Relaxed structures from a DFT study of Cl on C's site in C (Fd-3m)

They can include metastable forms and reference structures, such as a clean host or a free molecule. Learned potentials proposed many of the starting structures, and made any amorphous part.

A periodic cell (C255Cl, charge +1), relaxed in r2SCAN:
256
Lattice="-7.1201 7.1201 7.1201 7.1201 -7.1201 7.1201 7.1201 7.1201 -7.1201" pbc="T T T"
C 6.231 6.229 -6.227
C 7.119 5.339 -5.338
C 5.342 7.121 -5.339
C 4.453 6.234 -4.451
C 6.229 4.45 -4.45
C 6.229 8.009 -4.45
C 7.118 3.56 -3.56
C 5.34 5.339 -3.562
C 7.117 7.121 -3.56
C 2.672 2.669 -2.669
C 9.778 2.68 -2.667
C 4.449 4.446 -2.676
C 8.006 4.453 -2.67
C 6.228 6.229 -2.672
C 4.45 8.009 -2.673
C 2.674 9.784 -2.67
C 10.666 1.792 -1.767
C 5.339 3.548 -1.791
C 8.893 3.565 -1.776
C 3.554 5.334 -1.79
C 7.115 5.338 -1.783
C 5.336 7.116 -1.787
C 3.558 8.896 -1.784
C 1.785 10.669 -1.775
C 2.689 0.887 -0.871
C 6.231 0.891 -0.891
C 9.786 0.892 -0.887
C 0.89 2.669 -0.888
C 4.45 2.664 -0.894
C 8.008 2.669 -0.889
C 2.666 4.446 -0.893
C 6.227 4.429 -0.909
C 4.44 6.219 -0.909
C 8.006 6.231 -0.888
C 2.65 8.007 -0.909
C 6.227 8.01 -0.896
C 0.889 9.784 -0.886
C 4.449 9.789 -0.892
C 0.899 13.34 -0.871
C 0.003 -0.004 0.007
C 3.57 0.001 0.011
C 7.122 0.004 -0.002
C 10.683 0.003 -0.001
C 1.781 1.776 0.004
C 5.341 1.778 -0.001
C 8.898 1.781 0.001
C 3.554 3.548 -0.005
C -0.004 3.561 0.003
C 7.118 3.554 -0.002
C 1.769 5.334 -0.005
C 5.335 5.299 -0.038
C 8.895 5.342 0.005
C 3.52 7.115 -0.039
C 7.106 7.121 -0.002
C 1.775 8.896 -0.002
C 5.341 8.895 -0.009
C 0 10.669 0.011
C 4.408 7.983 0.849
C 2.672 -0.888 0.895
C 6.231 -0.883 0.888
C 9.795 -0.884 0.888
C 0.889 0.889 0.893
C 4.454 0.89 0.895
C 8.01 0.892 0.889
C 11.571 0.891 0.891
C -0.891 2.67 0.892
C 2.665 2.664 0.89
C 6.229 2.666 0.889
C 9.789 2.669 0.892
C 0.884 4.446 0.89
C 4.44 4.428 0.881
C 8.008 4.446 0.892
C -0.892 6.234 0.894
C 2.65 6.219 0.881
C 6.209 6.185 0.854
C 0.886 8.009 0.89
C -0.89 9.785 0.896
C 2.667 9.789 0.89
C 0.89 11.566 0.896
C 5.112 6.881 1.553
C 3.557 -1.772 1.783
C 7.123 -1.766 1.777
C 10.688 -1.77 1.779
C 1.779 0.001 1.783
C 5.341 0.004 1.782
C 8.902 0.004 1.778
C -0.003 1.777 1.782
C 3.559 1.778 1.781
C 7.12 1.779 1.78
C 10.681 1.779 1.78
C 1.768 3.548 1.78
C -1.78 3.56 1.782
C 5.337 3.55 1.777
C 8.902 3.554 1.782
C -0.003 5.339 1.78
C 3.521 5.299 1.776
C 7.114 5.328 1.786
C -1.78 7.121 1.782
C 1.772 7.116 1.776
C -0.002 8.898 1.782
C 3.551 8.895 1.781
C -1.779 10.68 1.781
C 1.776 10.681 1.783
C 2.654 -2.652 2.672
C 9.805 -2.652 2.668
C 6.23 -2.649 2.67
C 0.885 -0.886 2.672
C 4.448 -0.883 2.672
C 8.011 -0.883 2.668
C 2.668 0.891 2.672
C 6.229 0.891 2.67
C 9.791 0.891 2.669
C -2.665 2.665 2.671
C 0.884 2.665 2.67
C 4.448 2.666 2.67
C 8.011 2.666 2.67
C -0.891 4.45 2.67
C 2.65 4.429 2.667
C 6.229 4.439 2.67
C 9.809 4.429 2.673
C -2.668 6.229 2.671
C 0.887 6.229 2.669
C 4.414 6.185 2.65
C 8.044 6.186 2.69
C -0.891 8.009 2.67
C 2.663 8.01 2.668
C -2.668 9.79 2.669
C 0.887 9.79 2.671
C 3.557 7.121 3.547
C 3.529 -3.523 3.566
C 7.122 -3.531 3.563
C 1.77 -1.77 3.562
C 5.336 -1.766 3.564
C 8.902 -1.772 3.557
C 3.557 0.004 3.562
C 7.117 0.004 3.558
C 10.68 0.001 3.557
C -1.778 1.778 3.559
C 1.778 1.779 3.56
C 5.339 1.779 3.561
C 8.9 1.778 3.559
C -3.549 3.549 3.56
C -0.001 3.56 3.559
C 3.557 3.554 3.558
C 7.122 3.55 3.563
C -1.778 5.339 3.56
C 1.777 5.338 3.556
C 5.345 5.328 3.555
C 8.937 5.3 3.564
C -3.554 7.116 3.564
C -0.001 7.121 3.558
C -1.779 8.898 3.558
C 1.775 8.902 3.561
C -3.557 10.681 3.557
C 7.344 6.885 3.785
C 9.787 -0.888 4.445
C 0.888 0.891 4.45
C 8.005 0.89 4.446
C -0.89 2.67 4.448
C 2.67 2.669 4.449
C 4.451 4.446 4.449
C 0.889 4.453 4.447
C -0.889 6.234 4.446
C 2.671 6.231 4.446
C 0.889 8.011 4.449
C -0.891 9.785 4.445
C 6.226 -4.395 4.495
C 8.012 -2.658 4.453
C 4.441 -2.648 4.459
C 2.664 -0.884 4.453
C 6.228 -0.883 4.452
C 4.449 0.892 4.451
C 6.229 2.666 4.452
C -2.665 4.446 4.45
C 8.019 4.428 4.459
C -4.431 6.22 4.459
C 6.249 6.186 4.485
C -2.667 8.009 4.45
C 4.434 8.016 4.466
C 7.119 -5.345 5.349
C 8.898 -3.561 5.339
C 3.553 -1.769 5.347
C 7.116 -1.772 5.343
C 1.776 0.003 5.342
C 5.337 0.004 5.343
C 8.889 0.001 5.329
C 0 1.782 5.336
C 3.561 1.781 5.339
C 7.118 1.778 5.341
C -1.778 3.561 5.337
C 1.783 3.565 5.334
C 5.341 3.554 5.343
C -3.55 5.335 5.345
C 0.001 5.35 5.331
C 3.564 5.342 5.336
C -1.778 7.121 5.339
C 1.781 7.123 5.336
C 5.353 7.121 5.343
C -3.556 8.896 5.342
C -0.001 8.9 5.338
C 5.334 -3.523 5.371
C 7.124 5.3 5.378
C -5.302 7.115 5.379
C 6.232 -6.23 6.237
C 4.447 -4.44 6.242
C 2.666 -2.666 6.234
C 6.228 -2.652 6.245
C 4.447 -0.884 6.235
C 8.004 -0.888 6.228
C 2.673 0.892 6.227
C 6.228 0.891 6.232
C 0.892 2.68 6.219
C 4.451 2.669 6.23
C -4.447 4.446 6.234
C 6.232 4.429 6.25
C -0.889 4.468 6.215
C 2.673 4.455 6.226
C -2.665 6.232 6.233
C 0.892 6.236 6.225
C 4.453 6.231 6.228
C 5.339 -5.338 7.125
C 3.556 -3.555 7.127
C 5.338 -1.77 7.129
C 3.558 0.003 7.124
C 7.117 0.001 7.121
C 1.793 1.792 7.107
C 5.34 1.779 7.122
C -3.559 3.559 7.122
C 0.005 3.597 7.089
C 3.566 3.565 7.116
C -5.336 5.335 7.131
C -1.778 5.349 7.117
C 5.344 5.338 7.123
C 1.786 5.352 7.114
C 4.45 -2.667 8.014
C 2.667 -0.889 8.014
C 0.905 0.896 7.995
C 4.45 0.891 8.012
C -0.886 2.726 7.965
C 2.681 2.68 8.007
C -2.674 4.462 8.007
C 0.898 4.472 8.002
C 4.453 4.453 8.01
C 0.113 1.951 8.788
C 3.562 -1.782 8.904
C 1.782 0.001 8.913
C 3.564 1.782 8.9
C -1.783 3.589 8.898
C 1.81 3.597 8.894
C 2.676 0.89 9.793
Cl -0.895 1.04 9.786
C -2.715 2.726 9.795
C 0.934 2.726 9.786
C 1.788 1.775 10.679
C -1.893 1.951 10.794
C 0.93 0.864 11.611

A periodic cell (C255Cl, charge +1), relaxed in HSE06:
256
Lattice="-7.0907 7.0907 7.0907 7.0907 -7.0907 7.0907 7.0907 7.0907 -7.0907" pbc="T T T"
C 6.205 6.204 -6.202
C 7.09 5.318 -5.316
C 5.32 7.092 -5.317
C 6.204 4.432 -4.431
C 4.435 6.208 -4.433
C 7.089 3.545 -3.546
C 5.318 5.318 -3.547
C 7.088 7.092 -3.546
C 2.661 2.659 -2.658
C 9.738 2.669 -2.656
C 4.431 4.428 -2.664
C 7.973 4.435 -2.659
C 6.203 6.204 -2.661
C 4.431 7.976 -2.662
C 2.663 9.744 -2.659
C 10.623 1.784 -1.76
C 5.317 3.534 -1.784
C 8.857 3.55 -1.769
C 3.54 5.313 -1.783
C 7.086 5.316 -1.775
C 5.314 7.087 -1.779
C 3.543 8.86 -1.777
C 1.777 10.625 -1.767
C 2.678 0.884 -0.867
C 6.205 0.887 -0.888
C 9.746 0.888 -0.883
C 0.887 2.659 -0.884
C 4.432 2.654 -0.89
C 7.975 2.658 -0.886
C 2.655 4.428 -0.889
C 6.202 4.411 -0.906
C 4.422 6.194 -0.904
C 7.973 6.205 -0.884
C 2.639 7.974 -0.906
C 6.202 7.977 -0.892
C 0.885 9.744 -0.882
C 4.43 9.749 -0.888
C 0.894 13.285 -0.868
C 0.003 -0.003 0.007
C 3.555 0.001 0.011
C 7.092 0.004 -0.002
C 10.639 0.003 -0.001
C 1.774 1.769 0.004
C 5.319 1.771 -0.001
C 8.862 1.774 0.001
C -0.004 3.546 0.003
C 3.54 3.534 -0.005
C 7.089 3.54 -0.002
C 1.762 5.313 -0.005
C 5.313 5.278 -0.037
C 8.858 5.32 0.005
C 3.506 7.086 -0.038
C 7.077 7.092 -0.002
C 1.768 8.86 -0.002
C 5.318 8.859 -0.008
C 0 10.625 0.012
C 4.39 7.953 0.845
C 2.661 -0.884 0.892
C 6.206 -0.879 0.885
C 9.754 -0.88 0.884
C 0.886 0.885 0.89
C 4.436 0.886 0.891
C 7.977 0.888 0.886
C 11.523 0.887 0.887
C -0.888 2.659 0.889
C 2.654 2.654 0.887
C 6.204 2.655 0.885
C 9.749 2.658 0.888
C 0.88 4.428 0.887
C 4.422 4.411 0.878
C 7.975 4.428 0.888
C -0.888 6.208 0.891
C 2.64 6.194 0.878
C 6.187 6.159 0.85
C 0.883 7.976 0.887
C -0.887 9.745 0.892
C 2.656 9.749 0.886
C 0.886 11.519 0.892
C 5.093 6.854 1.548
C 3.542 -1.764 1.776
C 7.094 -1.759 1.769
C 10.644 -1.763 1.771
C 1.771 0.001 1.776
C 5.319 0.004 1.775
C 8.865 0.004 1.771
C -0.003 1.77 1.774
C 3.544 1.771 1.774
C 7.091 1.772 1.772
C 10.637 1.772 1.773
C -1.773 3.545 1.774
C 1.761 3.534 1.773
C 5.315 3.536 1.77
C 8.865 3.54 1.774
C -0.003 5.318 1.773
C 3.507 5.278 1.769
C 7.085 5.306 1.778
C -1.773 7.092 1.775
C 1.766 7.087 1.769
C -0.002 8.861 1.775
C 3.537 8.859 1.774
C -1.772 10.636 1.773
C 1.769 10.637 1.776
C 4.395 6.159 2.642
C 2.643 -2.641 2.661
C 6.204 -2.639 2.659
C 9.764 -2.641 2.658
C 0.882 -0.882 2.661
C 4.429 -0.879 2.661
C 7.978 -0.879 2.657
C -0.887 0.886 2.659
C 2.657 0.887 2.661
C 6.204 0.888 2.659
C 9.751 0.887 2.658
C -2.654 2.654 2.66
C 0.88 2.654 2.659
C 4.43 2.655 2.659
C 7.978 2.655 2.659
C -0.887 4.432 2.659
C 2.639 4.411 2.657
C 6.204 4.421 2.659
C 9.769 4.411 2.661
C -2.657 6.204 2.66
C 0.883 6.204 2.658
C 8.013 6.159 2.676
C -0.887 7.976 2.659
C 2.652 7.977 2.657
C -2.658 9.75 2.659
C 0.884 9.75 2.66
C 7.093 -3.517 3.548
C 1.763 -1.763 3.547
C 5.314 -1.759 3.549
C 8.866 -1.764 3.543
C 3.542 0.004 3.548
C 7.088 0.004 3.544
C 10.636 0.001 3.543
C -1.771 1.77 3.544
C 1.77 1.772 3.545
C 5.317 1.772 3.546
C 8.864 1.771 3.544
C -3.535 3.534 3.546
C -0.001 3.545 3.544
C 3.542 3.54 3.544
C 7.093 3.536 3.548
C -1.771 5.318 3.545
C 1.77 5.316 3.542
C 5.322 5.306 3.541
C 8.9 5.278 3.55
C -3.54 7.087 3.549
C -0.001 7.092 3.543
C 3.542 7.092 3.533
C -1.772 8.861 3.543
C 1.768 8.866 3.546
C -3.543 10.637 3.543
C 3.514 -3.509 3.551
C 7.314 6.855 3.77
C 4.423 -2.638 4.44
C 7.98 -2.647 4.435
C 2.653 -0.88 4.434
C 6.202 -0.879 4.434
C 9.747 -0.884 4.427
C 0.884 0.887 4.431
C 4.43 0.888 4.433
C 7.972 0.886 4.427
C -0.886 2.659 4.43
C 2.659 2.658 4.431
C 6.204 2.655 4.433
C -2.654 4.428 4.432
C 0.885 4.435 4.429
C 4.432 4.428 4.431
C 7.985 4.411 4.441
C -4.414 6.194 4.441
C -0.886 6.208 4.428
C 2.66 6.205 4.428
C -2.657 7.976 4.432
C 0.885 7.978 4.43
C 4.416 7.983 4.447
C -0.887 9.745 4.426
C 6.201 -4.376 4.477
C 6.221 6.159 4.468
C 7.089 -5.322 5.327
C 5.312 -3.509 5.349
C 8.861 -3.546 5.317
C 3.538 -1.761 5.325
C 7.087 -1.764 5.321
C 1.768 0.003 5.32
C 5.315 0.004 5.321
C 8.852 0.001 5.308
C 0 1.775 5.314
C 3.546 1.774 5.317
C 7.089 1.771 5.319
C -1.77 3.546 5.315
C 5.319 3.54 5.321
C 1.776 3.55 5.312
C -3.536 5.313 5.323
C 0.001 5.328 5.309
C 3.549 5.32 5.314
C -1.771 7.092 5.317
C 1.774 7.094 5.314
C 5.33 7.092 5.321
C -3.542 8.86 5.32
C -0.001 8.863 5.316
C 7.094 5.278 5.356
C -5.28 7.086 5.357
C 6.206 -6.204 6.211
C 4.429 -4.422 6.216
C 2.655 -2.655 6.208
C 6.202 -2.641 6.22
C 4.429 -0.88 6.21
C 7.971 -0.884 6.202
C 2.662 0.888 6.202
C 6.203 0.887 6.206
C 0.888 2.669 6.194
C 4.432 2.658 6.204
C -4.429 4.428 6.208
C -0.885 4.45 6.19
C 2.662 4.436 6.201
C 6.206 4.411 6.224
C -2.655 6.207 6.207
C 0.888 6.211 6.2
C 4.435 6.205 6.203
C 5.317 -5.316 7.095
C 3.541 -3.54 7.097
C 5.316 -1.763 7.1
C 3.543 0.003 7.095
C 7.088 0.001 7.092
C 1.785 1.784 7.078
C 5.318 1.772 7.093
C -3.544 3.545 7.092
C 0.005 3.582 7.061
C 3.551 3.55 7.087
C -5.314 5.313 7.101
C -1.77 5.327 7.088
C 1.778 5.329 7.085
C 5.321 5.316 7.094
C -0.884 2.715 7.933
C 4.431 -2.656 7.981
C 2.657 -0.886 7.981
C 0.901 0.892 7.962
C 4.432 0.887 7.979
C 2.669 2.669 7.975
C -2.663 4.444 7.974
C 4.435 4.435 7.978
C 0.894 4.453 7.969
C 0.111 1.942 8.753
C 3.547 -1.775 8.868
C 1.774 0.001 8.876
C 3.549 1.775 8.863
C -1.776 3.574 8.861
C 1.802 3.582 8.858
Cl -0.888 1.036 9.749
C 0.931 2.715 9.747
C 2.665 0.886 9.752
C -2.704 2.715 9.753
C 1.78 1.768 10.635
C -1.884 1.942 10.748
C 0.927 0.863 11.564

A periodic cell (C255Cl, charge +1, net moment 2 μB), relaxed in HSE06:
256
Lattice="-7.0907 7.0907 7.0907 7.0907 -7.0907 7.0907 7.0907 7.0907 -7.0907" pbc="T T T"
C 6.205 6.204 -6.202
C 7.09 5.318 -5.316
C 5.319 7.092 -5.317
C 6.204 4.432 -4.431
C 4.435 6.208 -4.433
C 6.204 7.976 -4.431
C 7.089 3.545 -3.546
C 5.318 5.318 -3.547
C 7.088 7.092 -3.546
C 2.661 2.659 -2.658
C 9.738 2.668 -2.656
C 4.431 4.428 -2.664
C 7.973 4.435 -2.659
C 6.203 6.204 -2.661
C 4.431 7.976 -2.662
C 2.662 9.745 -2.66
C 3.549 1.769 -1.77
C 10.623 1.784 -1.76
C 5.317 3.534 -1.784
C 8.857 3.55 -1.769
C 3.54 5.313 -1.783
C 7.086 5.316 -1.775
C 5.314 7.087 -1.779
C 3.542 8.86 -1.777
C 1.777 10.625 -1.767
C 2.679 0.884 -0.865
C 6.205 0.887 -0.887
C 9.746 0.888 -0.883
C 0.887 2.659 -0.883
C 4.432 2.654 -0.89
C 7.975 2.658 -0.886
C 2.655 4.428 -0.889
C 6.201 4.411 -0.906
C 4.422 6.195 -0.905
C 7.973 6.205 -0.884
C 2.638 7.974 -0.907
C 6.201 7.977 -0.893
C 0.885 9.745 -0.882
C 4.43 9.75 -0.889
C 0.003 -0.003 0.007
C 3.556 0.001 0.012
C 7.092 0.004 -0.002
C 10.639 0.003 -0.001
C 1.774 1.769 0.005
C 5.319 1.771 0
C 8.862 1.774 0.001
C -0.003 3.546 0.003
C 3.54 3.535 -0.005
C 7.089 3.54 -0.002
C 1.762 5.313 -0.005
C 5.313 5.278 -0.037
C 8.858 5.32 0.005
C 3.504 7.086 -0.04
C 7.077 7.092 -0.003
C 1.767 8.86 -0.002
C 5.317 8.859 -0.009
C 0 10.625 0.011
C 6.185 6.16 0.85
C 4.387 7.955 0.842
C 2.661 -0.884 0.892
C 6.206 -0.88 0.885
C 9.754 -0.88 0.884
C 0.886 0.885 0.89
C 4.436 0.886 0.892
C 7.977 0.888 0.886
C 11.523 0.887 0.887
C -0.887 2.659 0.889
C 2.655 2.654 0.887
C 6.204 2.655 0.885
C 9.749 2.658 0.888
C 0.88 4.428 0.887
C 4.422 4.411 0.878
C 7.975 4.429 0.888
C -0.888 6.208 0.89
C 2.64 6.195 0.877
C 0.882 7.976 0.886
C -0.887 9.745 0.892
C 2.656 9.75 0.885
C 0.886 11.519 0.892
C 5.089 6.858 1.544
C 3.542 -1.765 1.776
C 7.094 -1.76 1.77
C 10.644 -1.763 1.771
C 1.772 0.001 1.776
C 5.32 0.004 1.775
C 8.865 0.004 1.771
C -0.003 1.77 1.774
C 3.544 1.771 1.774
C 7.091 1.772 1.772
C 10.637 1.772 1.773
C -1.773 3.545 1.774
C 1.761 3.534 1.773
C 5.315 3.537 1.77
C 8.865 3.54 1.775
C -0.003 5.318 1.773
C 3.507 5.278 1.768
C 7.085 5.308 1.778
C -1.773 7.092 1.775
C 1.765 7.087 1.769
C -0.002 8.861 1.775
C 3.535 8.859 1.773
C -1.772 10.636 1.773
C 1.769 10.637 1.776
C 4.394 6.16 2.641
C 2.644 -2.642 2.661
C 6.204 -2.64 2.659
C 9.764 -2.642 2.658
C 0.882 -0.882 2.661
C 4.43 -0.88 2.661
C 7.978 -0.88 2.657
C 2.657 0.887 2.661
C 6.204 0.888 2.659
C 9.75 0.887 2.658
C -2.654 2.654 2.66
C 0.88 2.654 2.659
C 4.43 2.655 2.659
C 7.978 2.655 2.659
C -0.887 4.432 2.659
C 2.639 4.411 2.657
C 6.204 4.422 2.659
C 9.769 4.411 2.662
C -2.657 6.204 2.66
C 0.883 6.204 2.658
C 8.013 6.161 2.678
C -0.887 7.976 2.659
C 2.652 7.977 2.657
C -2.657 9.75 2.659
C 0.884 9.75 2.66
C 7.093 -3.518 3.548
C 1.764 -1.763 3.547
C 5.314 -1.76 3.549
C 8.865 -1.765 3.543
C 3.542 0.004 3.548
C 7.088 0.004 3.543
C 10.636 0.001 3.543
C -1.771 1.77 3.544
C 1.77 1.772 3.546
C 5.317 1.772 3.546
C 8.863 1.771 3.544
C -3.535 3.534 3.546
C -0.001 3.545 3.544
C 3.542 3.54 3.544
C 7.093 3.537 3.548
C -1.771 5.318 3.545
C 1.769 5.316 3.542
C 5.323 5.308 3.54
C -3.539 7.087 3.549
C -0.001 7.092 3.544
C 3.542 7.092 3.533
C -1.772 8.861 3.543
C 1.768 8.866 3.546
C -3.543 10.637 3.543
C 3.515 -3.51 3.551
C 8.9 5.279 3.55
C 7.318 6.859 3.774
C 4.423 -2.639 4.44
C 7.98 -2.647 4.435
C 2.654 -0.88 4.434
C 6.202 -0.88 4.433
C 9.747 -0.884 4.427
C 0.884 0.887 4.431
C 4.431 0.888 4.432
C 7.971 0.886 4.427
C -0.886 2.659 4.43
C 2.659 2.658 4.431
C 6.204 2.655 4.433
C -2.654 4.428 4.432
C 0.885 4.435 4.429
C 4.433 4.429 4.43
C 7.985 4.412 4.441
C -4.414 6.195 4.441
C -0.886 6.208 4.428
C 2.66 6.205 4.428
C -2.656 7.976 4.432
C 0.885 7.978 4.43
C 4.416 7.983 4.447
C -0.887 9.745 4.426
C 6.202 -4.378 4.476
C 6.222 6.161 4.468
C 7.091 -5.322 5.328
C 5.312 -3.51 5.348
C 8.862 -3.546 5.317
C 3.539 -1.762 5.324
C 7.087 -1.765 5.321
C 1.768 0.003 5.32
C 5.315 0.004 5.321
C 8.851 0.001 5.307
C 0 1.775 5.314
C 3.546 1.774 5.317
C 7.089 1.771 5.319
C -1.77 3.546 5.315
C 5.319 3.54 5.321
C 1.776 3.55 5.312
C -3.536 5.313 5.323
C 0.001 5.327 5.31
C 3.549 5.32 5.314
C -1.77 7.092 5.318
C 1.773 7.094 5.315
C 5.33 7.092 5.321
C -0.001 8.863 5.317
C 7.095 5.279 5.356
C -5.278 7.087 5.359
C 6.206 -6.204 6.211
C 4.429 -4.423 6.215
C 2.655 -2.655 6.208
C 6.202 -2.642 6.219
C 4.429 -0.88 6.209
C 7.971 -0.884 6.202
C 2.662 0.888 6.201
C 6.202 0.887 6.206
C 0.888 2.668 6.194
C 4.432 2.658 6.204
C -4.429 4.428 6.208
C -0.886 4.449 6.19
C 2.662 4.436 6.201
C 6.206 4.411 6.224
C -6.196 6.195 6.223
C -2.654 6.206 6.207
C 0.888 6.21 6.2
C 4.435 6.205 6.203
C 5.317 -5.316 7.095
C 3.541 -3.54 7.097
C 5.316 -1.763 7.099
C 3.543 0.003 7.095
C 7.087 0.001 7.091
C 1.785 1.784 7.078
C 5.318 1.772 7.093
C -3.545 3.545 7.092
C 0.005 3.581 7.061
C 3.551 3.55 7.087
C -5.313 5.313 7.101
C -1.77 5.326 7.088
C 1.778 5.329 7.085
C 5.321 5.316 7.094
C -0.885 2.713 7.934
C 4.431 -2.656 7.981
C 2.657 -0.886 7.981
C 0.901 0.892 7.962
C 4.432 0.887 7.979
C 2.669 2.668 7.975
C -2.663 4.443 7.974
C 4.434 4.435 7.978
C 0.893 4.452 7.97
C 0.11 1.938 8.754
C 3.547 -1.775 8.868
C 1.775 0.001 8.877
C 3.549 1.775 8.863
C -1.776 3.572 8.861
C 1.802 3.581 8.858
Cl -0.889 1.024 9.748
C 0.929 2.713 9.748
C 2.665 0.887 9.753
C -2.703 2.713 9.752
C 1.781 1.769 10.637
C -1.883 1.938 10.747
C 0.93 0.864 11.567
